Relaxed structures from a DFT study of gaseous TiCp(OMe)2; name: (cyclopentadienyl)dimethoxotitanium

They can include metastable forms and fragments. An ion may have rearranged or come apart. Learned potentials proposed many of the starting structures.

The neutral form of TiCp(OMe)2 (7 C, 11 H, 2 O and 1 Ti atoms, doublet), relaxed in ωB97X-D3(BJ):
21
pbc="F F F"
Ti 0.395 0.1 0.163
C -0.824 -1.231 -1.329
C -1.093 0.124 -1.654
C -1.785 0.702 -0.557
C -1.93 -0.287 0.444
C -1.33 -1.485 -0.026
H -0.287 -1.943 -1.955
H -0.824 0.629 -2.582
H -2.111 1.74 -0.482
H -2.387 -0.143 1.424
H -1.274 -2.431 0.513
C 2.811 -1.479 -1.058
O 1.978 -0.632 -0.328
H 3.374 -2.147 -0.382
H 3.542 -0.894 -1.645
H 2.235 -2.11 -1.76
C -0.119 2.325 2.266
O 0.499 1.386 1.44
H -1.217 2.335 2.122
H 0.263 3.34 2.055
H 0.084 2.101 3.329

The cation of TiCp(OMe)2 (7 C, 11 H, 2 O and 1 Ti atoms, charge +1, singlet), relaxed in ωB97X-D3(BJ):
21
pbc="F F F"
Ti 0.28 0.068 0.108
C -0.905 -1.255 -1.392
C -1.163 0.109 -1.681
C -1.854 0.68 -0.567
C -1.984 -0.32 0.42
C -1.378 -1.514 -0.081
H -0.383 -1.961 -2.039
H -0.894 0.63 -2.602
H -2.189 1.714 -0.484
H -2.442 -0.199 1.403
H -1.303 -2.465 0.45
C 2.84 -1.395 -0.941
O 1.808 -0.627 -0.341
H 3.373 -1.949 -0.155
H 3.541 -0.715 -1.446
H 2.41 -2.099 -1.67
C 0.025 2.306 2.245
O 0.427 1.301 1.327
H -1.069 2.427 2.222
H 0.513 3.253 1.97
H 0.348 2.012 3.255

The anion of TiCp(OMe)2 (7 C, 11 H, 2 O and 1 Ti atoms, charge -1, singlet), relaxed in ωB97X-D3(BJ):
21
pbc="F F F"
Ti 0.433 0.084 0.171
C -0.813 -1.228 -1.282
C -1.083 0.127 -1.642
C -1.798 0.701 -0.556
C -1.951 -0.275 0.455
C -1.335 -1.481 0.023
H -0.247 -1.942 -1.885
H -0.846 0.613 -2.588
H -2.111 1.744 -0.483
H -2.4 -0.108 1.436
H -1.323 -2.429 0.56
C 2.843 -1.49 -1.103
O 2.114 -0.65 -0.299
H 3.356 -2.289 -0.519
H 3.638 -0.948 -1.664
H 2.219 -2.01 -1.866
C -0.152 2.329 2.259
O 0.57 1.44 1.499
H -1.242 2.309 2.03
H 0.183 3.38 2.104
H -0.055 2.124 3.35
